Relaxed point defects in Al5Te3Sb3 (P2221)

Each is one defect in a periodic cell, named by the atoms that it adds and removes. Nearby atoms may have rearranged, and its site needn't be the most stable one. Unless it was free, the lattice is the bulk crystal's, which may come from another functional.

One Al vacancy (Al39Sb24Te24, charge -3), relaxed in r2SCAN+rVV10:
87
Lattice="0 12.2745 0 0 6.1372 -12.1591 -17.8937 0 0" pbc="T T T"
Al -10.414 15.415 -12.064
Al -4.39 9.136 -12.049
Sb -6.043 7.482 -10.847
Sb -8.763 17.055 -10.832
Te -2.756 10.826 -10.702
Sb -5.858 13.837 -10.663
Te -2.808 16.947 -10.695
Te -0.003 7.574 -10.631
Sb -11.988 7.664 -10.633
Sb -8.936 10.7 -10.648
Te -15.143 10.815 -10.585
Te -0.004 13.71 -10.632
Sb -12.027 13.807 -10.636
Te -15.135 16.958 -10.587
Al -10.39 6.047 -9.198
Al -4.414 6.246 -9.197
Al -7.292 9.129 -9.2
Al -7.476 15.419 -9.204
Al -13.559 9.193 -9.143
Al -1.301 9.215 -9.115
Al -10.454 12.267 -9.134
Al -4.35 12.285 -9.131
Al -13.575 15.34 -9.118
Al -1.322 15.362 -9.141
Te -15.137 7.599 -7.666
Te -15.152 13.729 -7.665
Sb -12.025 4.624 -7.625
Sb -5.857 4.616 -7.63
Te -0.008 4.706 -7.61
Sb -8.942 7.679 -7.64
Sb -12.03 10.746 -7.614
Sb -5.867 10.742 -7.594
Te -17.881 10.849 -7.609
Sb -8.929 13.822 -7.608
Te -2.754 7.587 -7.543
Te -2.762 13.737 -7.538
Al -10.496 3.07 -6.08
Al -13.556 6.136 -6.082
Al -7.41 6.138 -6.102
Al -16.62 9.208 -6.083
Al -10.462 9.207 -6.08
Al -4.306 9.204 -6.082
Al -13.555 12.282 -6.08
Al -7.411 12.273 -6.06
Al -16.636 15.344 -6.084
Al -4.355 15.342 -6.081
Sb -8.929 4.593 -4.553
Te -2.765 4.671 -4.622
Te -17.881 7.564 -4.558
Sb -5.865 7.668 -4.568
Te -2.753 10.819 -4.619
Te -0.005 13.707 -4.554
Te -15.153 4.684 -4.502
Sb -12.032 7.672 -4.545
Sb -8.941 10.733 -4.52
Te -15.137 10.818 -4.501
Sb -12.024 13.791 -4.534
Sb -5.858 13.794 -4.533
Al -7.475 2.993 -2.96
Al -1.322 3.047 -3.021
Al -13.575 3.076 -3.044
Al -10.453 6.15 -3.028
Al -4.349 6.124 -3.029
Al -13.56 9.226 -3.018
Al -1.3 9.193 -3.045
Al -7.29 9.281 -2.962
Al -4.412 12.163 -2.969
Al -10.388 12.368 -2.962
Te -15.135 1.457 -1.578
Te -15.143 7.601 -1.581
Te -2.805 1.458 -1.466
Sb -12.026 4.609 -1.527
Sb -5.857 4.574 -1.498
Te -0.007 4.701 -1.531
Te -2.751 7.58 -1.456
Sb -8.934 7.713 -1.512
Sb -11.988 10.753 -1.527
Te -0.002 10.839 -1.534
Sb -8.762 1.361 -1.328
Sb -6.038 10.927 -1.318
Al -10.415 2.999 -0.097
Al -4.389 9.269 -0.114
Al -13.525 0.003 -0.001
Al -16.628 3.066 -0.005
Al -13.554 6.14 -0.002
Al -7.406 6.137 0
Al -16.628 9.21 0.001

One Al vacancy (Al39Sb24Te24, charge -2, atomic moments summing to 0.5 μB), relaxed in r2SCAN+rVV10:
87
Lattice="0 12.2745 0 0 6.1372 -12.1591 -17.8937 0 0" pbc="T T T"
Al -16.634 15.343 -12.156
Al -10.452 15.391 -12.146
Al -4.374 9.132 -12.029
Sb -8.831 17.037 -10.853
Sb -6.055 7.477 -10.843
Te -2.744 10.825 -10.702
Sb -5.834 13.825 -10.682
Te -2.8 16.95 -10.699
Te -17.89 7.577 -10.634
Sb -12.032 7.683 -10.631
Sb -8.933 10.704 -10.632
Te -15.153 10.831 -10.582
Te -0.009 13.708 -10.624
Sb -12.024 13.818 -10.641
Te -15.146 16.958 -10.581
Al -10.407 6.119 -9.199
Al -4.395 6.251 -9.201
Al -7.283 9.134 -9.188
Al -7.398 15.441 -9.236
Al -13.582 9.215 -9.13
Al -1.288 9.216 -9.113
Al -10.452 12.282 -9.137
Al -4.331 12.284 -9.125
Al -13.577 15.347 -9.121
Al -1.315 15.366 -9.135
Te -15.146 7.602 -7.669
Te -15.147 13.733 -7.665
Sb -8.914 13.865 -7.652
Sb -12.002 4.626 -7.641
Sb -5.84 4.628 -7.623
Te -0.01 4.713 -7.607
Sb -8.924 7.677 -7.615
Sb -5.856 10.745 -7.592
Sb -12.028 10.758 -7.617
Te -0.002 10.854 -7.593
Te -2.747 7.588 -7.543
Te -2.756 13.736 -7.527
Al -10.48 3.074 -6.085
Al -13.551 6.142 -6.101
Al -7.405 6.114 -6.073
Al -16.626 9.206 -6.08
Al -10.469 9.212 -6.083
Al -4.298 9.203 -6.079
Al -13.558 12.281 -6.075
Al -7.406 12.295 -6.088
Al -16.637 15.345 -6.086
Al -4.343 15.337 -6.072
Te -2.759 4.669 -4.622
Te -17.885 7.558 -4.559
Sb -12.031 7.668 -4.552
Sb -5.854 7.66 -4.565
Te -2.766 10.819 -4.596
Te -0.005 13.7 -4.558
Sb -8.914 4.549 -4.511
Te -15.142 4.686 -4.517
Sb -8.934 10.745 -4.543
Te -15.146 10.819 -4.502
Sb -12.017 13.8 -4.542
Sb -5.856 13.782 -4.524
Al -1.312 3.041 -3.023
Al -13.579 3.077 -3.049
Al -10.458 6.135 -3.038
Al -4.336 6.117 -3.024
Al -13.586 9.207 -3.035
Al -1.289 9.19 -3.042
Al -7.29 9.276 -2.981
Al -10.412 12.336 -2.977
Al -7.433 2.956 -2.911
Al -4.412 12.168 -2.94
Te -15.143 1.46 -1.587
Te -15.157 7.592 -1.583
Sb -12.031 10.752 -1.55
Te -2.801 1.455 -1.451
Sb -12.034 4.612 -1.53
Sb -5.845 4.568 -1.476
Te -0.002 4.702 -1.541
Te -2.732 7.566 -1.452
Sb -8.929 7.699 -1.539
Te 0.001 10.84 -1.533
Sb -8.834 1.343 -1.289
Sb -6.055 10.898 -1.295
Al -10.451 3.026 -0.057
Al -4.358 9.258 -0.123
Al -13.551 0.002 -0.003
Al -16.624 3.072 -0.008
Al -13.561 6.146 -0.005
Al -7.409 6.134 0

One interstitial Te atom (Al40Sb24Te25, charge -2), relaxed in r2SCAN+rVV10:
89
Lattice="0 12.2745 0 0 6.1372 -12.1591 -17.8937 0 0" pbc="T T T"
Al -7.349 6.158 -12.152
Al -16.555 15.216 -12.105
Al -14.045 6.363 -12.032
Al -3.897 9.067 -11.888
Te -16.412 7.141 -11.017
Te -15.069 10.828 -10.758
Sb -12.099 7.646 -10.694
Te -1.782 7.696 -10.651
Sb -8.902 10.641 -10.657
Sb -5.983 13.824 -10.672
Te -2.783 16.629 -10.72
Sb -8.948 16.928 -10.663
Sb -5.782 7.662 -10.632
Te -17.855 13.554 -10.629
Sb -11.897 13.719 -10.645
Te -2.872 11.139 -10.479
Te -14.929 16.537 -10.475
Al -3.898 6.372 -9.279
Al -10.511 6.171 -9.165
Al -13.585 9.232 -9.207
Al -7.345 9.159 -9.103
Al -10.372 12.215 -9.139
Al -1.25 15.181 -9.109
Al -7.331 15.485 -9.136
Al -4.51 12.451 -8.975
Al -13.399 15.103 -9.001
Al -1.669 9.447 -8.787
Te -0.011 4.693 -7.713
Sb -5.664 4.761 -7.739
Sb -12.016 10.739 -7.65
Te -17.707 10.816 -7.689
Sb -8.869 13.856 -7.69
Sb -11.969 4.592 -7.597
Te -15.072 7.627 -7.648
Sb -8.945 7.655 -7.6
Te -15.086 13.631 -7.616
Sb -5.931 10.756 -7.498
Te -2.779 13.704 -7.42
Te -2.828 7.689 -7.171
Al -7.316 6.116 -6.152
Al -16.587 15.371 -6.175
Al -10.341 3.097 -6.12
Al -4.338 3.139 -6.114
Al -13.503 6.176 -6.116
Al -16.548 9.197 -6.054
Al -10.496 9.203 -6.094
Al -7.509 12.299 -6.053
Al -13.494 12.239 -6.038
Al -4.431 9.258 -5.881
Te -2.754 4.733 -4.673
Te -17.875 13.726 -4.675
Sb -11.864 13.806 -4.658
Sb -8.806 4.602 -4.555
Te -15.118 4.737 -4.603
Te -2.709 10.796 -4.605
Sb -5.905 13.836 -4.636
Te -17.823 7.563 -4.537
Sb -5.943 7.641 -4.468
Sb -12.005 7.681 -4.53
Sb -9.014 10.74 -4.511
Te -15.088 10.801 -4.472
Al -13.368 3.212 -3.312
Al -1.285 3.06 -3.163
Al -4.392 12.239 -3.186
Al -10.372 6.173 -3.086
Al -7.286 3.09 -2.956
Al -4.349 6.079 -3.015
Al -13.54 9.217 -2.973
Al -7.446 9.221 -2.986
Al -1.204 9.187 -2.989
Al -10.553 12.25 -2.951
Te -14.915 1.584 -2.093
Te -2.819 1.422 -1.751
Sb -11.923 4.636 -1.608
Te -15.113 7.516 -1.635
Sb -8.91 1.521 -1.531
Te -2.725 7.525 -1.486
Sb -8.959 7.696 -1.462
Sb -5.826 10.737 -1.528
Sb -5.665 4.49 -1.354
Te -0.169 4.594 -1.418
Te -17.802 10.792 -1.449
Sb -12.223 10.881 -1.373
Al -16.298 3.034 -0.381
Al -13.462 6.157 -0.07
Al -4.35 9.056 -0.062
Al -10.5 3.02 -0.024
Al -7.389 6.052 -0.034
Al -10.551 9.286 -0.008

One interstitial Te atom (Al40Sb24Te25, charge -1, atomic moments summing to 0.5 μB), loosely relaxed in r2SCAN+rVV10:
89
Lattice="0 12.2745 0 0 6.1372 -12.1591 -17.8937 0 0" pbc="T T T"
Al -7.324 6.161 -12.15
Al -13.966 6.273 -12.082
Al -16.577 15.212 -12.145
Al -3.924 9.115 -11.983
Te -16.651 7.163 -10.987
Sb -12.13 7.645 -10.682
Sb -8.906 10.629 -10.663
Te -15.079 10.833 -10.717
Sb -11.905 13.728 -10.653
Sb -5.967 13.814 -10.668
Te -2.764 16.67 -10.735
Sb -8.934 16.932 -10.664
Sb -5.715 7.659 -10.643
Te -1.682 7.711 -10.615
Te -17.847 13.571 -10.625
Te -2.84 11.105 -10.499
Te -14.985 16.598 -10.507
Al -10.516 6.165 -9.171
Al -3.968 6.271 -9.203
Al -13.575 9.247 -9.169
Al -7.316 9.155 -9.126
Al -10.371 12.219 -9.145
Al -1.243 15.208 -9.114
Al -7.345 15.458 -9.137
Al -4.484 12.43 -8.991
Al -13.404 15.15 -9.038
Al -1.615 9.47 -8.756
Sb -5.697 4.719 -7.703
Te -0.007 4.714 -7.712
Te -17.695 10.86 -7.651
Sb -8.879 13.848 -7.671
Sb -11.978 4.601 -7.599
Te -15.079 7.638 -7.638
Sb -8.935 7.658 -7.629
Sb -12.002 10.752 -7.639
Te -15.079 13.665 -7.64
Sb -5.911 10.749 -7.514
Te -2.759 13.707 -7.441
Te -2.814 7.679 -7.196
Al -16.578 15.387 -6.182
Al -10.37 3.091 -6.112
Al -4.319 3.115 -6.102
Al -7.338 6.12 -6.146
Al -13.512 6.173 -6.105
Al -10.478 9.2 -6.102
Al -7.484 12.29 -6.059
Al -16.548 9.209 -6.037
Al -13.5 12.254 -6.05
Al -4.42 9.253 -5.895
Te -2.744 4.728 -4.678
Te -17.857 13.741 -4.675
Sb -8.825 4.595 -4.558
Te -15.123 4.727 -4.581
Te -2.704 10.803 -4.618
Sb -11.893 13.807 -4.631
Sb -5.887 13.823 -4.622
Te -17.83 7.558 -4.547
Sb -5.934 7.637 -4.484
Sb -11.998 7.68 -4.541
Sb -8.994 10.736 -4.521
Te -15.085 10.815 -4.468
Al -13.417 3.169 -3.255
Al -1.26 3.082 -3.162
Al -4.371 12.236 -3.165
Al -10.392 6.156 -3.082
Al -7.298 3.08 -2.971
Al -4.338 6.084 -3.028
Al -13.535 9.212 -2.991
Al -7.436 9.212 -2.992
Al -1.226 9.179 -3.011
Al -10.525 12.253 -2.967
Te -14.999 1.549 -1.997
Te -2.773 1.424 -1.733
Sb -11.949 4.622 -1.596
Te -15.112 7.517 -1.643
Sb -8.904 1.52 -1.52
Te -2.724 7.526 -1.484
Sb -8.955 7.681 -1.474
Sb -5.821 10.731 -1.527
Te -17.817 10.785 -1.481
Sb -5.685 4.504 -1.383
Te -0.163 4.641 -1.424
Sb -12.175 10.851 -1.405
Al -16.352 3.079 -0.319
Al -13.476 6.151 -0.062
Al -4.346 9.063 -0.055
Al -10.517 3.011 -0.024
Al -7.393 6.052 -0.03
Al -10.521 9.272 -0.008

One interstitial Sb atom (Al40Sb25Te24, charge +1), loosely relaxed in r2SCAN+rVV10:
89
Lattice="0 12.2745 0 0 6.1372 -12.1591 -17.8937 0 0" pbc="T T T"
Al -10.455 15.325 -12.155
Al -7.318 18.396 -12.154
Al -7.372 12.238 -12.122
Al -16.603 15.33 -12.143
Al -4.238 15.335 -12.142
Al -13.555 18.367 -12.116
Sb -1.748 10.725 -11.997
Te -0.526 8.167 -11.023
Sb -5.698 7.718 -10.771
Sb -8.92 16.894 -10.659
Te -2.686 16.965 -10.704
Sb -12.034 7.67 -10.632
Sb -8.931 10.716 -10.619
Te -15.132 10.851 -10.578
Te -17.868 13.724 -10.573
Sb -12.025 13.811 -10.634
Sb -5.838 13.839 -10.64
Te -15.2 16.992 -10.548
Te -3.483 10.372 -9.696
Al -7.288 9.201 -9.164
Al -10.445 6.156 -9.135
Al -4.291 6.157 -9.14
Al -13.564 9.211 -9.118
Al -10.476 12.272 -9.122
Al -13.581 15.368 -9.148
Al -7.395 15.367 -9.12
Al -1.268 15.373 -9.08
Al -4.506 12.552 -8.767
Al -1.323 9.204 -8.704
Te -15.163 7.623 -7.694
Te -15.089 13.715 -7.707
Sb -12.013 4.615 -7.65
Sb -5.838 4.628 -7.61
Te -17.848 4.731 -7.593
Sb -8.891 7.692 -7.631
Sb -12.025 10.744 -7.605
Sb -8.958 13.823 -7.609
Te -17.752 10.894 -7.549
Sb -5.996 10.783 -7.422
Te -2.691 13.808 -7.384
Te -2.703 7.357 -7.325
Al -10.503 3.075 -6.09
Al -13.545 6.143 -6.146
Al -7.411 6.122 -6.088
Al -4.323 9.135 -6.107
Al -10.48 9.185 -6.094
Al -13.547 12.27 -6.072
Al -16.561 15.318 -6.141
Al -4.322 3.121 -6.039
Al -16.53 9.229 -6.018
Al -7.571 12.283 -5.962
Te -2.71 10.707 -4.71
Te -17.79 13.592 -4.689
Te -15.076 4.647 -4.572
Sb -8.937 4.576 -4.564
Te -2.73 4.655 -4.563
Te -17.833 7.548 -4.579
Sb -12.034 7.643 -4.57
Sb -5.86 7.632 -4.564
Sb -5.89 13.799 -4.596
Sb -9.022 10.689 -4.462
Sb -12.01 13.787 -4.548
Te -15.096 10.835 -4.438
Al -1.272 2.862 -3.199
Al -4.368 12.131 -3.221
Al -13.557 3.044 -3.059
Al -1.224 9.167 -3.053
Al -7.389 3.053 -3.022
Al -10.476 6.114 -3.048
Al -4.343 6.109 -3.025
Al -13.559 9.178 -3.031
Al -7.392 9.154 -3.019
Al -10.513 12.264 -2.971
Te -17.586 4.61 -1.976
Te -2.746 1.219 -1.697
Te -15.112 1.378 -1.606
Te -15.142 7.578 -1.581
Sb -8.916 1.505 -1.496
Sb -12.031 4.583 -1.532
Sb -5.837 4.581 -1.498
Sb -8.926 7.619 -1.499
Sb -12.045 10.707 -1.487
Sb -5.812 10.684 -1.535
Te -17.87 10.813 -1.525
Te -2.707 7.519 -1.441
Al -4.027 3.073 -0.255
Al -16.386 3.156 -0.141
Al -10.47 3.055 0
Al -13.531 6.151 -0.02

One interstitial Sb atom (Al40Sb25Te24, charge +3), loosely relaxed in r2SCAN+rVV10:
89
Lattice="0 12.2745 0 0 6.1372 -12.1591 -17.8937 0 0" pbc="T T T"
Al -7.413 12.262 -12.156
Te -14.964 10.656 -10.771
Te -0.011 7.656 -10.693
Sb -0.069 11.194 -10.732
Sb -5.851 13.828 -10.682
Te -2.725 16.973 -10.717
Sb -12.019 7.65 -10.646
Sb -5.877 7.64 -10.639
Sb -8.952 10.733 -10.643
Sb -12.059 13.825 -10.618
Sb -8.952 16.854 -10.646
Te -15.164 16.987 -10.611
Te -2.976 10.637 -10.495
Te -17.671 13.989 -10.461
Al -10.477 6.114 -9.122
Al -4.361 6.091 -9.124
Al -7.411 9.201 -9.121
Al -10.494 12.266 -9.136
Al -13.636 15.342 -9.12
Al -7.408 15.325 -9.126
Al -13.511 9.122 -9.043
Al -4.437 12.378 -9.016
Al -1.448 15.436 -8.984
Al -1.422 8.99 -8.949
Te -15.168 7.54 -7.717
Sb -12.069 4.598 -7.631
Sb -5.866 4.57 -7.586
Te -17.872 4.729 -7.609
Sb -8.944 7.659 -7.601
Sb -12.034 10.749 -7.6
Sb -5.879 10.722 -7.559
Te -0.142 10.789 -7.577
Te -15.153 13.702 -7.634
Sb -8.947 13.787 -7.614
Te -2.744 13.706 -7.459
Te -2.795 7.403 -7.399
Al -16.624 3.066 -6.073
Al -13.569 6.126 -6.087
Al -7.394 6.133 -6.08
Al -16.54 9.161 -6.105
Al -10.484 9.198 -6.084
Al -4.316 9.189 -6.054
Al -13.552 12.277 -6.071
Al -7.43 12.262 -6.055
Al -10.498 15.337 -6.121
Al -4.322 3.082 -6.03
Sb -8.947 4.585 -4.597
Te -2.731 4.692 -4.595
Te -0.007 7.561 -4.619
Sb -12.039 7.658 -4.576
Te -2.729 10.81 -4.645
Sb -12 13.791 -4.57
Sb -5.858 13.793 -4.558
Te -15.148 4.669 -4.508
Sb -5.851 7.656 -4.546
Sb -8.949 10.716 -4.542
Te -15.17 10.819 -4.538
Te -17.891 13.731 -4.503
Al -13.554 3.056 -3.098
Al -7.413 3.062 -3.055
Al -10.466 6.128 -3.077
Al -13.573 9.222 -3.104
Al -1.272 9.191 -3.073
Al -4.316 12.257 -3.059
Al -1.371 3.042 -3.027
Al -4.304 6.151 -3.016
Al -7.39 9.195 -3.024
Al -10.472 12.265 -3.035
Te -15.081 1.29 -1.745
Te -15.15 7.578 -1.68
Sb -12.021 4.593 -1.571
Te -17.736 4.715 -1.604
Sb -12.025 10.708 -1.551
Te -0.04 10.87 -1.556
Sb -8.94 1.529 -1.516
Sb -5.868 4.618 -1.537
Sb -8.948 7.653 -1.521
Sb -5.828 10.734 -1.513
Te -2.731 1.409 -1.415
Te -2.677 7.562 -1.426
Al -16.428 2.891 -0.203
Al -16.486 9.304 -0.182
Al -4.406 2.979 -0.097
Al -13.486 6.225 -0.105
Al -10.489 3.068 -0.01
Al -10.493 9.184 -0.005
Al -4.27 9.198 -0.023
Al -13.517 12.242 -0.017
Al -7.413 12.245 -0.005

One interstitial Sb atom (Al40Sb25Te24, charge -1), loosely relaxed in r2SCAN+rVV10:
89
Lattice="0 12.2745 0 0 6.1372 -12.1591 -17.8937 0 0" pbc="T T T"
Al -16.619 15.37 -12.134
Sb -2.751 17.516 -11.303
Te -17.88 7.612 -10.658
Sb -12.062 7.679 -10.664
Sb -5.997 7.809 -10.702
Sb -9.015 10.836 -10.686
Te -2.752 10.867 -10.729
Te -17.733 13.558 -10.693
Sb -12.113 13.872 -10.651
Sb -5.85 13.869 -10.743
Sb -8.971 16.906 -10.68
Te -15.158 10.82 -10.585
Te -15.19 17.02 -10.571
Al -4.36 6.221 -9.37
Te -3.076 15.603 -9.332
Al -10.501 6.163 -9.151
Al -13.628 9.192 -9.157
Al -10.543 12.35 -9.154
Al -7.387 15.382 -9.174
Al -1.336 9.213 -9.149
Al -7.466 9.338 -9.145
Al -4.22 12.449 -9.118
Al -13.647 15.393 -9.12
Al -0.792 14.749 -8.624
Sb -5.886 4.721 -7.678
Te -15.186 7.598 -7.666
Te -17.856 10.815 -7.653
Sb -12.092 10.768 -7.675
Sb -5.83 10.83 -7.669
Te -17.735 4.602 -7.563
Sb -12.068 4.64 -7.628
Te -2.801 7.586 -7.613
Sb -8.992 7.745 -7.645
Te -15.133 13.755 -7.602
Sb -8.965 13.858 -7.648
Te -2.588 13.24 -7.07
Al -4.175 15.373 -6.357
Al -4.332 9.223 -6.151
Al -10.523 3.089 -6.11
Al -13.59 6.165 -6.089
Al -7.464 6.178 -6.142
Al -16.647 9.203 -6.063
Al -10.56 9.251 -6.141
Al -13.576 12.254 -6.081
Al -7.392 12.332 -6.135
Al -16.5 3.088 -5.934
Te -2.741 4.743 -4.745
Sb -9.005 10.8 -4.664
Sb -5.812 13.92 -4.711
Sb -8.986 4.638 -4.596
Te -0.035 7.549 -4.583
Sb -12.068 7.709 -4.576
Sb -5.899 7.703 -4.632
Sb -12.077 13.832 -4.574
Te -2.787 10.702 -4.517
Te -15.185 10.844 -4.502
Te -17.842 13.713 -4.481
Te -15.114 4.759 -4.405
Al -7.491 9.247 -3.152
Al -7.386 3.098 -3.12
Al -1.317 3.15 -3.12
Al -10.524 6.162 -3.067
Al -4.331 6.18 -3.112
Al -13.622 9.231 -3.06
Al -10.508 12.31 -3.083
Al -4.413 12.315 -3.124
Al -13.589 3.086 -3.016
Al -1.302 9.108 -2.962
Te -15.183 1.483 -1.598
Sb -8.989 1.605 -1.587
Te -2.837 1.556 -1.553
Sb -5.894 4.675 -1.579
Te -0.03 4.756 -1.574
Te -15.175 7.636 -1.597
Sb -9.004 7.728 -1.573
Te -17.836 10.822 -1.589
Sb -12.078 10.788 -1.569
Sb -6.009 10.806 -1.644
Sb -12.067 4.649 -1.524
Te -2.822 7.573 -1.4
Al -7.469 0.07 -0.06
Al -7.445 6.21 -0.051
Al -4.345 9.433 -0.101
Al -13.608 0.027 -0.026
Al -16.658 3.123 -0.035
Al -10.522 3.109 -0.02
Al -4.373 3.158 -0.024
Al -13.617 6.172 -0.01
Al -10.545 9.252 -0.03

One interstitial Sb atom (Al40Sb25Te24, charge -3), relaxed in r2SCAN+rVV10:
89
Lattice="0 12.2745 0 0 6.1372 -12.1591 -17.8937 0 0" pbc="T T T"
Al -10.559 9.16 -12.15
Al -13.62 6.137 -12.139
Al -7.379 12.145 -12.145
Al -10.446 15.386 -12.149
Al -3.878 9.096 -11.872
Sb -1.72 7.7 -10.933
Te -15.016 11.141 -10.846
Te -2.848 16.616 -10.771
Sb -5.861 7.728 -10.677
Sb -11.986 13.854 -10.668
Sb -12.151 7.691 -10.606
Sb -9.008 10.686 -10.638
Te -17.864 13.64 -10.65
Sb -6.047 13.816 -10.611
Te -15.139 16.857 -10.592
Sb -8.976 16.961 -10.624
Te -2.874 11.173 -10.433
Te -16.464 7.943 -10.17
Al -3.795 6.538 -9.506
Al -14.125 9.036 -9.374
Al -10.566 6.183 -9.112
Al -7.437 9.169 -9.12
Al -10.598 12.198 -9.139
Al -1.323 15.217 -9.112
Al -13.57 15.31 -9.128
Al -7.421 15.466 -9.071
Al -4.504 12.461 -8.955
Al -1.465 9.365 -8.942
Sb -5.695 4.804 -7.814
Sb -12.278 10.592 -7.797
Te -0.043 4.687 -7.678
Te -15.144 13.73 -7.683
Sb -9.029 13.803 -7.685
Sb -12.058 4.593 -7.567
Sb -8.994 7.663 -7.576
Sb -5.963 10.74 -7.543
Te -17.757 10.838 -7.538
Te -2.817 13.749 -7.389
Te -2.799 7.655 -7.291
Te -15.014 7.508 -7.226
Al -7.355 6.076 -6.181
Al -10.645 9.205 -6.172
Al -4.427 3.178 -6.146
Al -13.564 12.215 -6.149
Al -7.575 12.262 -6.117
Al -16.65 15.347 -6.132
Al -10.469 15.325 -6.083
Al -4.442 9.177 -6.004
Al -16.618 9.183 -5.937
Al -13.488 6.002 -5.825
Te -2.797 10.757 -4.693
Sb -6.002 13.828 -4.703
Sb -8.85 4.559 -4.582
Te -2.808 4.685 -4.649
Sb -9.074 10.691 -4.591
Te -0.002 13.684 -4.622
Sb -12.031 13.761 -4.614
Sb -11.961 7.646 -4.46
Sb -5.969 7.621 -4.524
Te -15.2 4.588 -4.402
Te -0.052 7.564 -4.45
Te -15.128 10.88 -4.448
Al -4.512 12.169 -3.307
Al -13.555 2.998 -3.077
Al -1.396 2.961 -3.117
Al -13.565 9.244 -3.066
Al -7.313 3.074 -2.959
Al -10.362 6.102 -3.05
Al -4.399 6.076 -3.031
Al -7.507 9.174 -3.039
Al -1.361 9.219 -2.987
Al -10.512 12.27 -3.037
Te -3.007 1.322 -1.817
Te -15.114 1.425 -1.676
Te -15.154 7.635 -1.708
Sb -11.989 4.587 -1.617
Sb -5.925 10.718 -1.567
Sb -8.964 1.536 -1.527
Te -0.237 4.575 -1.46
Te -2.819 7.534 -1.473
Sb -12.049 10.753 -1.502
Te -0.033 10.859 -1.503
Sb -5.672 4.473 -1.353
Sb -8.928 7.617 -1.445
Al -13.428 6.319 -0.208
Al -16.4 3.223 -0.128
Al -4.462 9.045 -0.055
Al -7.39 0.033 0.001
Al -16.648 9.169 -0.029

One interstitial Sb atom (Al40Sb25Te24, charge +2, atomic moments summing to 0.4 μB), loosely relaxed in r2SCAN+rVV10:
89
Lattice="0 12.2745 0 0 6.1372 -12.1591 -17.8937 0 0" pbc="T T T"
Te -0.006 7.657 -10.683
Te -14.886 10.648 -10.675
Sb -0.028 11.436 -10.706
Sb -5.85 13.809 -10.677
Sb -8.947 16.814 -10.654
Te -2.746 16.994 -10.721
Sb -11.967 7.617 -10.636
Sb -5.923 7.606 -10.641
Te -3.035 10.647 -10.616
Sb -8.95 10.734 -10.645
Sb -12.054 13.814 -10.618
Te -15.141 17.014 -10.611
Te -17.656 14.131 -10.444
Al -10.446 6.08 -9.12
Al -4.363 6.118 -9.119
Al -1.415 9.102 -9.054
Al -7.417 9.193 -9.121
Al -10.494 12.259 -9.129
Al -4.427 12.312 -9.059
Al -13.628 15.342 -9.129
Al -7.396 15.311 -9.127
Al -13.446 9.084 -9.034
Al -1.483 15.488 -8.957
Te -15.149 7.542 -7.7
Sb -12.062 4.589 -7.63
Sb -5.856 4.568 -7.593
Te -17.882 4.754 -7.573
Sb -8.94 7.647 -7.594
Sb -12.01 10.734 -7.578
Sb -5.886 10.712 -7.561
Te -0.09 10.788 -7.568
Te -15.144 13.703 -7.639
Sb -8.947 13.783 -7.61
Te -2.772 7.48 -7.462
Te -2.75 13.685 -7.494
Al -13.57 6.114 -6.085
Al -7.388 6.118 -6.081
Al -16.558 9.148 -6.083
Al -10.476 9.183 -6.065
Al -4.316 9.179 -6.065
Al -13.557 12.257 -6.071
Al -7.432 12.251 -6.06
Al -16.627 15.333 -6.075
Al -10.513 15.319 -6.116
Al -4.322 3.058 -6.049
Sb -8.954 4.572 -4.608
Te -2.74 4.681 -4.626
Te 0.001 7.537 -4.583
Sb -12.04 7.644 -4.567
Te -2.735 10.797 -4.649
Sb -12.019 13.777 -4.563
Sb -5.859 13.778 -4.565
Te -15.146 4.659 -4.504
Sb -5.84 7.64 -4.548
Sb -8.941 10.71 -4.533
Te -15.163 10.808 -4.516
Te 0 13.699 -4.538
Al -13.568 3.046 -3.08
Al -7.421 3.048 -3.071
Al -1.35 3.033 -3.057
Al -10.462 6.115 -3.077
Al -13.579 9.202 -3.087
Al -1.273 9.184 -3.07
Al -4.313 12.249 -3.06
Al -4.298 6.125 -3.018
Al -7.38 9.183 -3.028
Al -10.481 12.252 -3.034
Te -15.114 1.355 -1.683
Sb -12.017 4.585 -1.574
Sb -5.89 4.604 -1.555
Te -17.795 4.705 -1.614
Te -15.145 7.56 -1.643
Te -0.049 10.892 -1.574
Sb -8.946 1.519 -1.522
Sb -8.951 7.652 -1.528
Sb -12.042 10.712 -1.543
Sb -5.83 10.726 -1.516
Te -2.754 1.421 -1.435
Te -2.686 7.565 -1.424
Al -16.456 9.358 -0.207
Al -4.467 2.949 -0.093
Al -16.469 2.992 -0.115
Al -13.481 6.178 -0.07
Al -10.486 3.064 -0.009
Al -7.413 6.122 -0.006
Al -10.507 9.175 -0.012
Al -4.28 9.193 -0.015
Al -7.435 12.218 -0.013
Al -13.517 12.28 -0.02
